Relaxed structures from a DFT study of OH adsorbed on bare Rh(111)

They can include metastable forms and reference structures, such as a clean host or a free molecule. Learned potentials proposed many of the starting structures, and made any amorphous part.

A slab (HORh64), relaxed in r2SCAN+rVV10 with the first 32 atoms held:
66
Lattice="10.7142 0 0 -5.3571 9.2788 0 0 0 23" pbc="T T F"
Rh 0 1.546 5
Rh 2.679 1.546 5
Rh 5.357 1.546 5
Rh 8.036 1.546 5
Rh -1.339 3.866 5
Rh 1.339 3.866 5
Rh 4.018 3.866 5
Rh 6.696 3.866 5
Rh -2.679 6.186 5
Rh 0 6.186 5
Rh 2.679 6.186 5
Rh 5.357 6.186 5
Rh -4.018 8.506 5
Rh -1.339 8.506 5
Rh 1.339 8.506 5
Rh 4.018 8.506 5
Rh 1.339 0.773 7.187
Rh 4.018 0.773 7.187
Rh 6.696 0.773 7.187
Rh 9.375 0.773 7.187
Rh 0 3.093 7.187
Rh 2.679 3.093 7.187
Rh 5.357 3.093 7.187
Rh 8.036 3.093 7.187
Rh -1.339 5.413 7.187
Rh 1.339 5.413 7.187
Rh 4.018 5.413 7.187
Rh 6.696 5.413 7.187
Rh -2.679 7.732 7.187
Rh 0 7.732 7.187
Rh 2.679 7.732 7.187
Rh 5.357 7.732 7.187
Rh 2.677 0.003 9.334
Rh 5.351 0.001 9.336
Rh 8.032 0.002 9.33
Rh 10.71 0 9.333
Rh 1.335 2.324 9.336
Rh 4.014 2.321 9.335
Rh 6.692 2.324 9.336
Rh -2.681 4.643 9.328
Rh -0.005 4.642 9.326
Rh 2.673 4.641 9.336
Rh 5.354 4.639 9.334
Rh -1.343 6.959 9.329
Rh 4.015 6.963 9.333
Rh -1.342 2.348 9.377
Rh -3.998 6.947 9.373
Rh 1.314 6.948 9.377
Rh -0.002 1.54 11.491
Rh 2.67 1.549 11.491
Rh 5.355 1.547 11.491
Rh 8.027 1.542 11.489
Rh -1.344 3.827 11.528
Rh 1.368 3.85 11.487
Rh 4.012 3.872 11.491
Rh 6.655 3.852 11.487
Rh -2.727 6.214 11.531
Rh 0.032 6.21 11.528
Rh 2.683 6.19 11.492
Rh 5.339 6.191 11.492
Rh -4.031 8.519 11.492
Rh -1.348 8.548 11.487
Rh 1.34 8.515 11.489
Rh 4.012 8.509 11.488
O -1.356 5.422 12.948
H -1.37 5.431 13.911

A slab (HORh64), relaxed in rev-vdW-DF2 with the first 32 atoms held:
66
Lattice="10.7806 0 0 -5.3903 9.3363 0 0 0 23.1426" pbc="T T F"
Rh 0 1.556 5.031
Rh 2.696 1.556 5.031
Rh 5.39 1.556 5.031
Rh 8.086 1.556 5.031
Rh -1.347 3.89 5.031
Rh 1.347 3.89 5.031
Rh 4.043 3.89 5.031
Rh 6.737 3.89 5.031
Rh -2.696 6.224 5.031
Rh 0 6.224 5.031
Rh 2.696 6.224 5.031
Rh 5.39 6.224 5.031
Rh -4.043 8.559 5.031
Rh -1.347 8.559 5.031
Rh 1.347 8.559 5.031
Rh 4.043 8.559 5.031
Rh 1.347 0.778 7.232
Rh 4.043 0.778 7.232
Rh 6.737 0.778 7.232
Rh 9.433 0.778 7.232
Rh 0 3.112 7.232
Rh 2.696 3.112 7.232
Rh 5.39 3.112 7.232
Rh 8.086 3.112 7.232
Rh -1.347 5.447 7.232
Rh 1.347 5.447 7.232
Rh 4.043 5.447 7.232
Rh 6.738 5.447 7.232
Rh -2.696 7.78 7.232
Rh 0 7.78 7.232
Rh 2.696 7.78 7.232
Rh 5.39 7.78 7.232
Rh 2.693 0.003 9.394
Rh 5.385 0.002 9.396
Rh 8.081 0.002 9.39
Rh 10.776 0.001 9.393
Rh 1.343 2.338 9.396
Rh 4.039 2.336 9.396
Rh 6.734 2.338 9.396
Rh -1.351 2.361 9.433
Rh -0.005 4.671 9.389
Rh 2.69 4.67 9.396
Rh 5.386 4.668 9.394
Rh 8.082 4.671 9.39
Rh -4.024 6.991 9.431
Rh -1.352 7.003 9.39
Rh 1.323 6.992 9.433
Rh 4.04 7.005 9.393
Rh -0.001 1.549 11.564
Rh 2.687 1.558 11.564
Rh 5.388 1.557 11.564
Rh 8.077 1.55 11.562
Rh -1.352 3.85 11.597
Rh 1.375 3.874 11.559
Rh 4.037 3.896 11.564
Rh 6.698 3.877 11.559
Rh 0.032 6.249 11.598
Rh 2.7 6.228 11.564
Rh 5.372 6.229 11.564
Rh -2.743 6.252 11.6
Rh -4.056 8.572 11.564
Rh -1.356 8.6 11.559
Rh 1.349 8.568 11.562
Rh 4.037 8.562 11.561
O -1.364 5.455 13.024
H -1.377 5.464 13.998

A slab (HORh64), relaxed in vdW-DF2 with the first 32 atoms held:
66
Lattice="11.1738 0 0 -5.5869 9.6768 0 0 0 23.9867" pbc="T T F"
Rh 0 1.612 5.214
Rh 2.794 1.612 5.214
Rh 5.587 1.612 5.214
Rh 8.381 1.612 5.214
Rh -1.396 4.032 5.214
Rh 1.396 4.032 5.214
Rh 4.19 4.032 5.214
Rh 6.983 4.032 5.214
Rh -2.794 6.451 5.214
Rh 0 6.451 5.214
Rh 2.794 6.451 5.214
Rh 5.587 6.451 5.214
Rh -4.19 8.871 5.214
Rh -1.396 8.871 5.214
Rh 1.396 8.871 5.214
Rh 4.19 8.871 5.214
Rh 1.396 0.806 7.495
Rh 4.19 0.806 7.495
Rh 6.983 0.806 7.495
Rh 9.777 0.806 7.495
Rh 0 3.226 7.495
Rh 2.794 3.226 7.495
Rh 5.587 3.226 7.495
Rh 8.381 3.226 7.495
Rh -1.396 5.645 7.495
Rh 1.396 5.645 7.495
Rh 4.19 5.645 7.495
Rh 6.983 5.645 7.495
Rh -2.794 8.064 7.495
Rh 0 8.064 7.495
Rh 2.794 8.064 7.495
Rh 5.587 8.064 7.495
Rh 2.791 0.003 9.731
Rh 5.58 0.002 9.734
Rh 8.377 0.002 9.725
Rh 11.169 0.001 9.729
Rh 1.391 2.424 9.733
Rh 4.186 2.422 9.733
Rh 6.979 2.424 9.734
Rh -2.796 4.843 9.731
Rh -0.008 4.843 9.729
Rh 2.786 4.841 9.733
Rh 5.583 4.839 9.731
Rh -1.402 7.257 9.731
Rh 4.187 7.261 9.729
Rh -1.401 2.452 9.781
Rh -4.166 7.244 9.777
Rh 1.366 7.245 9.781
Rh 0 1.603 11.984
Rh 2.785 1.615 11.982
Rh 5.582 1.615 11.983
Rh 8.37 1.602 11.981
Rh -1.403 3.961 12.03
Rh 1.43 4.013 11.976
Rh 4.184 4.038 11.982
Rh 6.934 4.014 11.977
Rh -2.87 6.495 12.037
Rh 0.058 6.492 12.031
Rh 2.802 6.456 11.984
Rh 5.563 6.455 11.984
Rh -4.205 8.889 11.984
Rh -1.406 8.922 11.977
Rh 1.401 8.885 11.981
Rh 4.184 8.874 11.977
O -1.418 5.657 13.461
H -1.435 5.668 14.431

A slab (HORh64), relaxed in RPBE with the first 32 atoms held:
66
Lattice="10.8985 0 0 -5.4492 9.4384 0 0 0 23.3956" pbc="T T F"
Rh 0 1.573 5.086
Rh 2.725 1.573 5.086
Rh 5.449 1.573 5.086
Rh 8.174 1.573 5.086
Rh -1.362 3.933 5.086
Rh 1.362 3.933 5.086
Rh 4.087 3.933 5.086
Rh 6.811 3.933 5.086
Rh -2.725 6.292 5.086
Rh 0 6.292 5.086
Rh 2.725 6.292 5.086
Rh 5.449 6.292 5.086
Rh -4.087 8.652 5.086
Rh -1.362 8.652 5.086
Rh 1.362 8.652 5.086
Rh 4.087 8.652 5.086
Rh 1.362 0.786 7.311
Rh 4.087 0.786 7.311
Rh 6.811 0.786 7.311
Rh 9.536 0.786 7.311
Rh 0 3.146 7.311
Rh 2.725 3.146 7.311
Rh 5.449 3.146 7.311
Rh 8.174 3.146 7.311
Rh -1.362 5.506 7.311
Rh 1.362 5.506 7.311
Rh 4.087 5.506 7.311
Rh 6.811 5.506 7.311
Rh -2.725 7.865 7.311
Rh 0 7.865 7.311
Rh 2.725 7.865 7.311
Rh 5.449 7.865 7.311
Rh 2.721 0.004 9.493
Rh 5.442 0.002 9.496
Rh 8.169 0.003 9.49
Rh 10.893 0.001 9.492
Rh -1.367 2.39 9.537
Rh 1.357 2.364 9.495
Rh 4.082 2.362 9.495
Rh 6.806 2.364 9.495
Rh -0.007 4.723 9.489
Rh 2.718 4.721 9.496
Rh 5.444 4.72 9.494
Rh 8.17 4.723 9.49
Rh -4.067 7.067 9.534
Rh -1.368 7.08 9.491
Rh 1.334 7.068 9.537
Rh 4.083 7.083 9.492
Rh -0.003 1.567 11.685
Rh 2.715 1.576 11.685
Rh 5.446 1.575 11.685
Rh 8.164 1.568 11.683
Rh -1.37 3.892 11.723
Rh 1.391 3.916 11.679
Rh 4.079 3.939 11.685
Rh 6.767 3.918 11.679
Rh -2.774 6.321 11.725
Rh 0.031 6.319 11.723
Rh 2.729 6.298 11.685
Rh 5.429 6.298 11.686
Rh -4.102 8.666 11.686
Rh -1.372 8.697 11.679
Rh 1.362 8.663 11.683
Rh 4.08 8.656 11.682
O -1.381 5.516 13.183
H -1.396 5.526 14.154
